Relaxed crystal structures

In5P3Te3 (Cm), relaxed in HSE06:
{"group": "Cm", "cell": {"a": 7.39, "b": 12.878, "c": 7.356, "beta": 108.7}, "sites": [["In", "4b", 0, 0.3508, 0], ["In", "2a", 0.4849, 0, 0.4675], ["In", "4b", 0.0235, 0.1773, 0.5145], ["P", "2a", 0.3416, 0, 0.1075], ["P", "4b", 0.3889, 0.1617, 0.6287], ["Te", "2a", 0.8885, 0, 0.6604], ["Te", "4b", 0.9065, 0.1532, 0.114]]}
